Relaxed structures from a DFT study of W substituting for Rh at the Σ3 (112)[1-10] symmetric tilt grain boundary in CsCl-type RhAl

They can include metastable forms and reference structures, such as a clean host or a free molecule. Learned potentials proposed many of the starting structures, and made any amorphous part.

A slab (Al96Rh95W), relaxed in r2SCAN with the first 24 atoms held:
192
Lattice="8.4246 5.159 0 -8.4246 5.159 0 0 0 41.01" pbc="T T F"
Rh -4.213 4.344 18.525
Rh 0 4.344 18.525
Rh 4.213 4.344 18.525
Rh 0 9.503 18.525
Al 0 1.785 18.557
Al -4.212 6.944 18.557
Al 0 6.944 18.557
Al 4.212 6.944 18.557
Rh -2.107 2.648 19.896
Rh 2.106 2.648 19.896
Al -6.319 5.22 19.896
Al -2.106 5.22 19.896
Al 2.106 5.22 19.896
Al 6.318 5.22 19.896
Rh -2.106 7.807 19.896
Rh 2.106 7.807 19.896
Al 0 1.784 21.236
Al -4.212 6.943 21.236
Al 0 6.943 21.236
Al 4.212 6.943 21.236
Rh -4.213 4.344 21.27
Rh 0 4.344 21.27
Rh 4.213 4.344 21.27
Rh 0 9.503 21.27
Al -4.218 3.423 6.513
Al -0.005 3.423 6.513
Al 4.207 3.423 6.513
Al -0.005 8.582 6.513
Rh -0.005 0.833 6.587
Rh -4.218 5.992 6.587
Rh -0.006 5.992 6.587
Rh 4.207 5.992 6.587
Al -2.112 1.675 7.526
Al 2.1 1.675 7.526
Al -2.112 6.834 7.526
Al 2.1 6.834 7.526
Rh -6.324 4.231 7.651
Rh -2.112 4.231 7.651
Rh 2.101 4.231 7.651
Rh 6.313 4.231 7.651
Rh -0.007 2.568 8.915
Al -4.219 5.154 8.858
Al -0.007 5.154 8.858
Al 4.205 5.154 8.858
Rh -4.22 7.727 8.915
Rh -0.007 7.727 8.915
Rh 4.205 7.727 8.915
Al -0.007 10.313 8.858
Al -2.113 3.44 10.038
Al 2.099 3.44 10.038
Al -2.113 8.599 10.038
Al 2.099 8.599 10.038
Rh -6.325 6.023 10.101
Rh -2.113 6.023 10.101
Rh 2.099 6.023 10.101
Rh 6.311 6.023 10.101
Al -0.006 1.722 11.295
Rh -4.219 4.301 11.304
Rh -0.006 4.301 11.304
Rh 4.206 4.301 11.304
Al -4.218 6.881 11.295
Al -0.006 6.881 11.295
Al 4.206 6.881 11.295
Rh -0.006 9.46 11.304
Rh -2.112 2.6 12.522
Rh 2.1 2.6 12.522
Al -6.324 5.172 12.501
Al -2.111 5.172 12.501
Al 2.101 5.172 12.501
Al 6.313 5.172 12.501
Rh -2.112 7.759 12.522
Rh 2.1 7.759 12.522
Rh -0.005 0.874 13.721
Al -4.217 3.461 13.721
Al -0.004 3.461 13.721
Al 4.208 3.461 13.721
Rh -4.217 6.033 13.721
Rh -0.005 6.033 13.721
Rh 4.208 6.033 13.721
Al -0.004 8.62 13.721
Al -2.109 1.743 14.948
Al 2.103 1.743 14.948
Rh -6.322 4.329 14.946
Rh -2.109 4.329 14.946
Rh 2.103 4.329 14.945
Rh 6.315 4.329 14.946
Al -2.11 6.902 14.948
Al 2.103 6.902 14.948
Rh -4.215 2.607 16.123
Rh -0.002 2.607 16.123
Rh 4.21 2.607 16.123
Rh -0.002 7.766 16.123
Al -0.002 0.033 16.169
Al -4.215 5.192 16.169
Al -0.002 5.192 16.169
Al 4.21 5.192 16.169
Al -2.107 3.476 17.414
Al 2.105 3.476 17.414
Rh -6.32 6.069 17.387
Rh -2.107 6.069 17.387
Rh 2.105 6.069 17.387
Rh 6.317 6.069 17.387
Al -2.107 8.635 17.414
Al 2.105 8.635 17.413
Al -2.107 3.476 22.375
Al 2.106 3.477 22.377
Rh -6.32 6.07 22.406
Rh -2.107 6.07 22.407
Rh 2.105 6.07 22.406
Rh 6.318 6.069 22.407
Al -2.107 8.636 22.379
Al 2.105 8.636 22.377
Al -0.002 0.035 23.626
Al -4.215 5.195 23.624
Al -0.001 5.195 23.624
Al 4.211 5.194 23.626
Rh -4.214 2.609 23.671
Rh -0.001 2.609 23.671
Rh 4.21 2.61 23.671
Rh -0.001 7.769 23.671
Al -2.108 1.743 24.841
Al 2.103 1.745 24.842
Rh -2.108 4.327 24.847
Al -2.109 6.905 24.841
Al 2.105 6.904 24.842
Rh -6.321 4.33 24.851
Rh 2.105 4.33 24.851
Rh 6.316 4.329 24.854
Rh -0.005 0.882 26.073
Al -4.217 3.466 26.072
Al -0.002 3.466 26.072
Al 4.209 3.468 26.078
Rh -4.217 6.043 26.069
Rh -0.002 6.043 26.068
Rh 4.211 6.041 26.074
Al -0.003 8.627 26.078
Rh -2.11 2.593 27.28
Rh 2.1 2.599 27.279
Al -6.325 5.179 27.284
Al -2.11 5.174 27.261
Al 2.104 5.179 27.284
Al 6.315 5.178 27.296
Rh -2.11 7.759 27.282
Rh 2.104 7.758 27.279
Al -0.011 1.733 28.516
Rh -4.218 4.32 28.48
Rh -0.003 4.321 28.48
Rh 4.205 4.322 28.492
Al -4.224 6.897 28.51
Al 0.002 6.898 28.51
Al 4.214 6.892 28.517
Rh -0.003 9.481 28.492
Al -2.111 3.431 29.702
Al 2.095 3.452 29.718
Rh -6.329 6.029 29.704
Rh -2.111 6.006 29.662
Rh 2.106 6.03 29.704
Rh 6.314 6.014 29.739
Al -2.112 8.596 29.728
Al 2.106 8.611 29.719
Rh -4.218 2.607 30.907
Rh -0.004 2.607 30.907
Rh 4.186 2.602 30.903
Rh 0.013 7.762 30.902
Al 0.015 0.02 30.99
Al -4.224 5.181 30.956
Al 0.001 5.182 30.957
Al 4.188 5.177 30.989
Al -2.112 6.75 32.042
Rh -6.294 4.326 32.11
Rh -2.111 4.282 32.075
Rh 2.071 4.326 32.11
Al -2.11 1.722 32.191
Al 2.099 1.752 32.166
Al 2.102 6.912 32.165
W 6.313 4.179 32.296
Rh 0.022 0.854 33.375
Rh -4.206 6.001 33.366
Rh -0.013 6.002 33.367
Rh 4.183 6.012 33.371
Al -4.203 3.445 33.475
Al -0.018 3.447 33.476
Al 4.067 3.453 33.545
Al 0.138 8.613 33.546
Rh -2.108 7.831 34.27
Rh -2.109 2.646 34.456
Rh 2.041 2.593 34.471
Al -6.302 5.198 34.524
Al -2.109 5.194 34.457
Al 2.083 5.198 34.523
Rh 2.165 7.751 34.471
Al 6.315 5.328 34.62

A slab (Al96Rh95W), relaxed in r2SCAN with the first 24 atoms held:
192
Lattice="8.4246 5.159 0 -8.4246 5.159 0 0 0 41.01" pbc="T T F"
Rh -4.213 4.344 18.525
Rh 0 4.344 18.525
Rh 4.213 4.344 18.525
Rh 0 9.503 18.525
Al 0 1.785 18.557
Al -4.212 6.944 18.557
Al 0 6.944 18.557
Al 4.212 6.944 18.557
Rh -2.107 2.648 19.896
Rh 2.106 2.648 19.896
Al -6.319 5.22 19.896
Al -2.106 5.22 19.896
Al 2.106 5.22 19.896
Al 6.318 5.22 19.896
Rh -2.106 7.807 19.896
Rh 2.106 7.807 19.896
Al 0 1.784 21.236
Al -4.212 6.943 21.236
Al 0 6.943 21.236
Al 4.212 6.943 21.236
Rh -4.213 4.344 21.27
Rh 0 4.344 21.27
Rh 4.213 4.344 21.27
Rh 0 9.503 21.27
Al -4.217 3.421 6.514
Al -0.005 3.421 6.514
Al 4.207 3.421 6.514
Al -0.005 8.58 6.514
Rh -0.005 0.831 6.589
Rh -4.217 5.99 6.589
Rh -0.005 5.99 6.589
Rh 4.207 5.99 6.589
Al -2.112 1.673 7.527
Al 2.1 1.673 7.527
Al -2.112 6.832 7.527
Al 2.101 6.832 7.527
Rh -6.323 4.229 7.652
Rh -2.111 4.229 7.652
Rh 2.101 4.229 7.652
Rh 6.313 4.229 7.652
Rh -0.007 2.566 8.916
Al -4.219 5.152 8.859
Al -0.006 5.152 8.859
Al 4.206 5.152 8.859
Rh -4.219 7.725 8.916
Rh -0.007 7.725 8.916
Rh 4.206 7.725 8.916
Al -0.007 10.311 8.859
Al -2.113 3.438 10.039
Al 2.1 3.438 10.039
Al -2.113 8.597 10.039
Al 2.1 8.597 10.039
Rh -6.325 6.021 10.102
Rh -2.113 6.021 10.102
Rh 2.1 6.021 10.102
Rh 6.312 6.021 10.102
Al -0.006 1.72 11.296
Rh -4.218 4.299 11.305
Rh -0.006 4.299 11.305
Rh 4.206 4.299 11.305
Al -4.218 6.879 11.296
Al -0.006 6.879 11.296
Al 4.207 6.879 11.296
Rh -0.006 9.458 11.305
Rh -2.112 2.598 12.523
Rh 2.101 2.598 12.523
Al -6.323 5.17 12.502
Al -2.111 5.17 12.502
Al 2.101 5.17 12.502
Al 6.314 5.17 12.502
Rh -2.112 7.757 12.523
Rh 2.101 7.757 12.523
Rh -0.004 0.873 13.722
Al -4.216 3.46 13.721
Al -0.004 3.46 13.721
Al 4.208 3.46 13.722
Rh -4.216 6.032 13.722
Rh -0.004 6.032 13.722
Rh 4.208 6.032 13.722
Al -0.004 8.619 13.721
Al -2.109 1.742 14.948
Al 2.103 1.742 14.948
Rh -6.322 4.328 14.946
Rh -2.109 4.328 14.946
Rh 2.103 4.328 14.946
Rh 6.315 4.328 14.946
Al -2.109 6.901 14.948
Al 2.103 6.901 14.948
Rh -4.214 2.606 16.123
Rh -0.002 2.606 16.123
Rh 4.21 2.606 16.123
Rh -0.002 7.765 16.123
Al -0.002 0.033 16.169
Al -4.215 5.191 16.169
Al -0.002 5.191 16.169
Al 4.21 5.191 16.169
Al -2.107 3.475 17.414
Al 2.105 3.475 17.414
Rh -6.32 6.068 17.387
Rh -2.107 6.068 17.387
Rh 2.105 6.069 17.387
Rh 6.317 6.069 17.387
Al -2.107 8.634 17.414
Al 2.105 8.634 17.414
Al -2.107 3.475 22.377
Al 2.105 3.475 22.377
Rh -6.32 6.068 22.406
Rh -2.107 6.068 22.406
Rh 2.105 6.068 22.406
Rh 6.317 6.068 22.407
Al -2.107 8.634 22.377
Al 2.106 8.634 22.377
Al -0.002 0.033 23.625
Al -4.215 5.191 23.624
Al -0.002 5.191 23.624
Al 4.21 5.191 23.625
Rh -4.214 2.606 23.671
Rh -0.002 2.606 23.671
Rh 4.21 2.607 23.671
Rh -0.001 7.766 23.671
Al -2.109 1.74 24.842
Al 2.102 1.741 24.84
Al -2.109 6.9 24.84
Al 2.104 6.9 24.84
Rh -6.321 4.325 24.851
Rh -2.109 4.324 24.851
Rh 2.103 4.325 24.851
Rh 6.315 4.324 24.851
Rh -0.005 0.876 26.072
Al -4.216 3.462 26.074
Al -0.005 3.462 26.074
Al 4.208 3.462 26.075
Rh -4.217 6.036 26.07
Rh -0.004 6.036 26.07
Rh 4.209 6.036 26.072
Al -0.004 8.621 26.075
Rh -2.111 2.592 27.281
Rh 2.099 2.593 27.279
Al -6.324 5.173 27.283
Al -2.112 5.17 27.276
Al 2.101 5.173 27.283
Al 6.313 5.172 27.281
Rh -2.111 7.752 27.279
Rh 2.102 7.752 27.279
Al -0.006 1.729 28.511
Rh -4.218 4.315 28.49
Rh -0.008 4.314 28.489
Rh 4.206 4.315 28.491
Al -4.221 6.887 28.504
Al -0.004 6.887 28.505
Al 4.206 6.888 28.511
Rh -0.006 9.473 28.491
Al -2.113 3.437 29.722
Al 2.095 3.44 29.711
Rh -6.325 6.02 29.703
Rh -2.113 6.014 29.691
Rh 2.099 6.02 29.702
Rh 6.312 6.018 29.7
Al -2.113 8.6 29.717
Al 2.104 8.599 29.712
Rh -4.217 2.583 30.909
Rh -0.009 2.583 30.91
Rh 4.194 2.58 30.896
Rh 0.004 7.739 30.896
Al -4.215 5.162 30.98
Al -0.013 5.161 30.98
Al 4.207 5.16 30.972
Al 8.416 5.159 30.973
Al -2.114 1.688 32.141
Rh -6.309 4.296 32.09
Rh -2.114 4.28 32.11
Rh 2.082 4.296 32.089
Rh 6.311 4.265 32.103
Al -2.114 6.861 32.094
Al 2.105 1.71 32.159
Al 2.093 6.869 32.16
Rh -0.004 0.796 33.35
Al 4.178 3.446 33.445
Rh -4.161 6.002 33.382
Rh -0.065 6.005 33.381
Rh 4.202 5.954 33.351
Al 0.021 8.606 33.446
Al -4.22 3.396 33.49
Al -0.006 3.396 33.489
Rh -2.113 2.466 34.408
Rh 2.108 2.572 34.418
Rh 2.092 7.731 34.419
Al -6.293 5.168 34.483
Al 2.067 5.168 34.481
Al -2.114 4.94 34.591
Al 6.313 5.033 34.602
W -2.111 7.539 34.57

A slab (Al96Rh95W), relaxed in r2SCAN with the first 24 atoms held:
192
Lattice="8.4246 5.159 0 -8.4246 5.159 0 0 0 41.01" pbc="T T F"
Rh -4.213 4.344 18.525
Rh 0 4.344 18.525
Rh 4.213 4.344 18.525
Rh 0 9.503 18.525
Al 0 1.785 18.557
Al -4.212 6.944 18.557
Al 0 6.944 18.557
Al 4.212 6.944 18.557
Rh -2.107 2.648 19.896
Rh 2.106 2.648 19.896
Al -6.319 5.22 19.896
Al -2.106 5.22 19.896
Al 2.106 5.22 19.896
Al 6.318 5.22 19.896
Rh -2.106 7.807 19.896
Rh 2.106 7.807 19.896
Al 0 1.784 21.236
Al -4.212 6.943 21.236
Al 0 6.943 21.236
Al 4.212 6.943 21.236
Rh -4.213 4.344 21.27
Rh 0 4.344 21.27
Rh 4.213 4.344 21.27
Rh 0 9.503 21.27
W -2.114 7.322 5.483
Al 4.155 3.48 6.426
Al 0.042 8.639 6.424
Al -4.243 3.452 6.5
Al 0.013 3.452 6.5
Rh -4.045 6.013 6.511
Rh -0.181 6.016 6.513
Rh 0.007 0.881 6.568
Rh 4.189 6.042 6.567
Al 2.15 1.679 7.447
Al 2.047 6.84 7.447
Al -2.114 1.66 7.521
Rh 6.31 4.213 7.597
Rh -6.308 4.265 7.647
Rh 2.079 4.265 7.645
Rh -2.113 4.2 7.674
Al -2.114 6.795 7.884
Al 4.211 5.154 8.827
Al 8.41 5.154 8.827
Rh -0.004 2.569 8.903
Rh 4.173 2.57 8.904
Al -4.223 5.145 8.86
Al -0.004 5.145 8.861
Rh 0.024 7.728 8.907
Rh 4.201 7.728 8.903
Al -2.113 3.428 10.043
Al 2.09 3.449 10.035
Al -2.113 8.618 10.032
Al 2.109 8.607 10.036
Rh -6.33 6.029 10.088
Rh 2.104 6.027 10.088
Rh 6.312 6.017 10.071
Rh -2.113 6.013 10.177
Al -0.004 1.721 11.285
Rh -4.218 4.3 11.308
Rh -0.007 4.3 11.308
Rh 4.206 4.306 11.294
Al -4.233 6.889 11.297
Al 0.009 6.889 11.297
Al 4.205 6.88 11.285
Rh -0.006 9.465 11.295
Rh -2.112 2.588 12.514
Rh 2.1 2.603 12.519
Al -6.325 5.177 12.492
Al -2.111 5.16 12.541
Al 2.102 5.176 12.492
Al 6.313 5.171 12.494
Rh -2.111 7.763 12.527
Rh 2.102 7.761 12.519
Rh -0.004 0.875 13.718
Al -4.218 3.459 13.722
Al -0.002 3.459 13.722
Al 4.208 3.464 13.718
Rh -4.219 6.034 13.723
Rh -0.002 6.034 13.723
Rh 4.208 6.033 13.718
Al -0.004 8.623 13.718
Al -2.109 1.739 14.948
Al 2.102 1.744 14.947
Rh -6.322 4.33 14.943
Rh -2.109 4.324 14.95
Rh 2.104 4.33 14.943
Rh 6.315 4.331 14.945
Al -2.109 6.904 14.95
Al 2.104 6.903 14.947
Rh -4.214 2.606 16.123
Rh -0.002 2.606 16.123
Rh 4.21 2.607 16.122
Rh -0.001 7.766 16.122
Al -0.002 0.033 16.168
Al -4.216 5.193 16.17
Al 0 5.193 16.17
Al 4.21 5.192 16.168
Al -2.107 3.474 17.417
Al 2.106 3.476 17.412
Rh -6.32 6.069 17.387
Rh -2.107 6.069 17.387
Rh 2.105 6.069 17.387
Rh 6.317 6.069 17.387
Al -2.107 8.635 17.413
Al 2.105 8.636 17.412
Al -2.107 3.476 22.377
Al 2.106 3.476 22.377
Rh -6.32 6.069 22.407
Rh -2.107 6.07 22.406
Rh 2.105 6.069 22.407
Rh 6.317 6.069 22.407
Al -2.107 8.635 22.377
Al 2.105 8.634 22.377
Al -0.003 0.034 23.624
Al -4.214 5.193 23.625
Al -0.003 5.193 23.625
Al 4.21 5.193 23.624
Rh -4.215 2.608 23.672
Rh -0.002 2.608 23.671
Rh 4.21 2.608 23.672
Rh -0.002 7.768 23.671
Al -2.109 1.743 24.839
Al 2.103 1.743 24.841
Rh -2.109 4.328 24.849
Al -2.109 6.903 24.842
Al 2.102 6.902 24.84
Rh -6.322 4.327 24.851
Rh 2.103 4.327 24.851
Rh 6.315 4.327 24.852
Rh -0.004 0.88 26.072
Al -4.217 3.465 26.073
Al -0.004 3.465 26.073
Al 4.209 3.465 26.075
Rh -4.216 6.039 26.072
Rh -0.005 6.039 26.072
Rh 4.208 6.039 26.072
Al -0.005 8.624 26.075
Rh -2.111 2.599 27.274
Rh 2.103 2.596 27.28
Al -6.325 5.176 27.281
Al -2.111 5.179 27.285
Al 2.101 5.176 27.281
Al 6.313 5.177 27.281
Rh -2.112 7.758 27.283
Rh 2.099 7.756 27.279
Al -0.005 1.732 28.508
Rh -4.221 4.315 28.489
Rh -0.004 4.315 28.488
Rh 4.209 4.319 28.495
Al -4.215 6.89 28.509
Al -0.009 6.89 28.509
Al 4.205 6.891 28.508
Rh -0.009 9.477 28.495
Al -2.113 3.441 29.703
Al 2.106 3.438 29.712
Rh -6.323 6.022 29.701
Rh -2.113 6.023 29.703
Rh 2.096 6.022 29.7
Rh 6.311 6.021 29.702
Al -2.113 8.603 29.728
Al 2.092 8.597 29.712
Rh -0.007 2.579 30.91
Rh -4.205 7.737 30.91
Rh -0.023 7.737 30.911
Rh 4.203 7.737 30.909
Al -4.219 5.156 30.958
Al -0.008 5.156 30.957
Al 4.213 5.157 30.973
Al 8.408 5.156 30.973
Al -2.115 1.734 32.141
Al 2.096 1.71 32.141
Rh -6.33 4.285 32.081
Rh -2.114 4.295 32.07
Rh 2.101 4.285 32.081
Al 2.1 6.869 32.141
Rh 6.31 4.254 32.16
Al -2.114 6.896 32.245
Rh -4.199 5.959 33.331
Rh -0.029 5.96 33.33
Rh -0.009 0.769 33.363
Al 4.22 3.364 33.45
Rh 4.205 5.928 33.364
Al -4.237 3.389 33.476
Al 0.01 3.389 33.477
Al -0.024 8.523 33.451
Rh 2.12 2.548 34.404
Rh -2.114 2.637 34.419
Al -2.114 5.18 34.419
Al 6.31 5.344 34.447
Rh 2.077 7.709 34.404
Al -6.318 5.136 34.492
Al 2.088 5.136 34.492

A slab (Al96Rh95W, net moment 1.1 μB), relaxed in r2SCAN with the first 24 atoms held:
192
Lattice="8.4246 5.159 0 -8.4246 5.159 0 0 0 41.01" pbc="T T F"
Rh -4.213 4.344 18.525
Rh 0 4.344 18.525
Rh 4.213 4.344 18.525
Rh 0 9.503 18.525
Al 0 1.785 18.557
Al -4.212 6.944 18.557
Al 0 6.944 18.557
Al 4.212 6.944 18.557
Rh -2.107 2.648 19.896
Rh 2.106 2.648 19.896
Al -6.319 5.22 19.896
Al -2.106 5.22 19.896
Al 2.106 5.22 19.896
Al 6.318 5.22 19.896
Rh -2.106 7.807 19.896
Rh 2.106 7.807 19.896
Al 0 1.784 21.236
Al -4.212 6.943 21.236
Al 0 6.943 21.236
Al 4.212 6.943 21.236
Rh -4.213 4.344 21.27
Rh 0 4.344 21.27
Rh 4.213 4.344 21.27
Rh 0 9.503 21.27
Al -4.217 3.421 6.513
Al -0.005 3.421 6.513
Al 4.207 3.421 6.513
Al -0.005 8.58 6.513
Rh -0.005 0.831 6.588
Rh -4.217 5.99 6.588
Rh -0.005 5.99 6.588
Rh 4.207 5.99 6.588
Al -2.112 1.673 7.527
Al 2.1 1.673 7.527
Al -2.112 6.832 7.527
Al 2.1 6.832 7.527
Rh -6.323 4.229 7.652
Rh -2.111 4.229 7.652
Rh 2.101 4.229 7.652
Rh 6.313 4.229 7.652
Rh -0.007 2.567 8.915
Al -4.219 5.152 8.858
Al -0.007 5.152 8.858
Al 4.206 5.152 8.858
Rh -4.219 7.726 8.915
Rh -0.007 7.726 8.915
Rh 4.206 7.726 8.915
Al -0.006 10.311 8.858
Al -2.113 3.439 10.039
Al 2.1 3.439 10.039
Al -2.113 8.598 10.039
Al 2.1 8.598 10.039
Rh -6.325 6.022 10.101
Rh -2.113 6.022 10.101
Rh 2.1 6.022 10.101
Rh 6.312 6.022 10.101
Al -0.006 1.721 11.295
Rh -4.218 4.3 11.305
Rh -0.006 4.3 11.305
Rh 4.206 4.3 11.305
Al -4.218 6.88 11.295
Al -0.006 6.88 11.295
Al 4.207 6.88 11.295
Rh -0.006 9.459 11.305
Rh -2.111 2.599 12.522
Rh 2.101 2.599 12.522
Al -6.323 5.171 12.501
Al -2.111 5.171 12.501
Al 2.101 5.171 12.501
Al 6.313 5.171 12.501
Rh -2.111 7.758 12.522
Rh 2.101 7.758 12.522
Rh -0.004 0.873 13.722
Al -4.216 3.46 13.721
Al -0.004 3.46 13.721
Al 4.208 3.46 13.721
Rh -4.216 6.032 13.722
Rh -0.004 6.032 13.722
Rh 4.208 6.032 13.721
Al -0.004 8.619 13.721
Al -2.109 1.742 14.948
Al 2.103 1.742 14.948
Rh -6.321 4.328 14.946
Rh -2.109 4.328 14.946
Rh 2.103 4.328 14.945
Rh 6.315 4.328 14.945
Al -2.109 6.901 14.948
Al 2.103 6.901 14.948
Rh -4.214 2.606 16.123
Rh -0.002 2.606 16.123
Rh 4.21 2.606 16.123
Rh -0.002 7.765 16.123
Al -0.002 0.033 16.169
Al -4.215 5.191 16.169
Al -0.002 5.191 16.169
Al 4.21 5.192 16.169
Al -2.107 3.476 17.414
Al 2.105 3.476 17.413
Rh -6.319 6.069 17.387
Rh -2.107 6.068 17.387
Rh 2.105 6.069 17.387
Rh 6.317 6.069 17.387
Al -2.107 8.634 17.413
Al 2.105 8.634 17.413
Al -2.107 3.475 22.377
Al 2.105 3.475 22.377
Rh -6.319 6.069 22.406
Rh -2.107 6.068 22.406
Rh 2.105 6.068 22.407
Rh 6.317 6.069 22.407
Al -2.107 8.634 22.377
Al 2.106 8.634 22.377
Al -0.002 0.033 23.624
Al -4.214 5.192 23.625
Al -0.002 5.192 23.624
Al 4.21 5.192 23.626
Rh -4.214 2.606 23.674
Rh -0.002 2.607 23.671
Rh 4.211 2.608 23.671
Rh -0.001 7.766 23.67
Al -2.11 1.741 24.842
Al 2.103 1.742 24.84
Al -2.109 6.901 24.84
Al 2.104 6.9 24.842
Rh -6.321 4.324 24.851
Rh -2.109 4.325 24.851
Rh 2.103 4.325 24.85
Rh 6.316 4.326 24.851
Rh -0.005 0.877 26.069
Al -4.216 3.463 26.078
Al -0.004 3.462 26.074
Al 4.208 3.463 26.076
Rh -4.216 6.039 26.07
Rh -0.004 6.037 26.069
Rh 4.208 6.034 26.077
Al -0.004 8.621 26.073
Rh -2.111 2.593 27.282
Rh 2.102 2.594 27.278
Al -6.323 5.172 27.276
Al -2.112 5.172 27.276
Al 2.102 5.172 27.282
Al 6.312 5.173 27.283
Rh -2.111 7.753 27.277
Rh 2.101 7.752 27.282
Al -0.008 1.726 28.502
Rh -4.219 4.321 28.491
Rh -0.005 4.313 28.489
Rh 4.206 4.31 28.502
Al -4.218 6.891 28.517
Al -0.004 6.885 28.502
Al 4.206 6.891 28.515
Rh -0.007 9.473 28.488
Al -2.119 3.443 29.72
Al 2.104 3.437 29.716
Rh -6.328 6.017 29.689
Rh -2.11 6.016 29.688
Rh 2.1 6.016 29.703
Rh 6.311 6.016 29.703
Al -2.118 8.596 29.716
Al 2.105 8.602 29.72
Rh -4.219 2.594 30.906
Rh -0.016 2.575 30.899
Rh -4.219 7.727 30.935
Rh 0.002 7.734 30.899
Al -0.016 5.148 30.971
Al -4.22 5.172 31.006
Al 4.205 5.157 30.972
Al 0.001 10.307 30.97
Al -2.115 1.711 32.143
Al 2.072 1.695 32.102
Rh -6.316 4.283 32.115
Rh -2.125 4.283 32.115
Rh 2.082 4.279 32.102
Rh 6.328 4.279 32.101
Al -2.086 6.854 32.101
Al 2.101 6.869 32.142
Rh 4.205 5.984 33.34
Rh -0.015 0.77 33.365
Al -0.004 3.359 33.445
Rh 0.002 5.928 33.366
Al -0.01 8.518 33.447
Al -4.22 3.408 33.523
Al 4.204 3.551 33.504
W -4.218 6.097 33.596
Rh 2.131 2.423 34.399
Rh -2.095 2.499 34.431
Rh -2.145 7.583 34.398
Rh 2.081 7.658 34.429
Al 2.118 5.105 34.509
Al 6.294 5.104 34.509
Al -6.454 5.018 34.595
Al -1.983 5.018 34.595
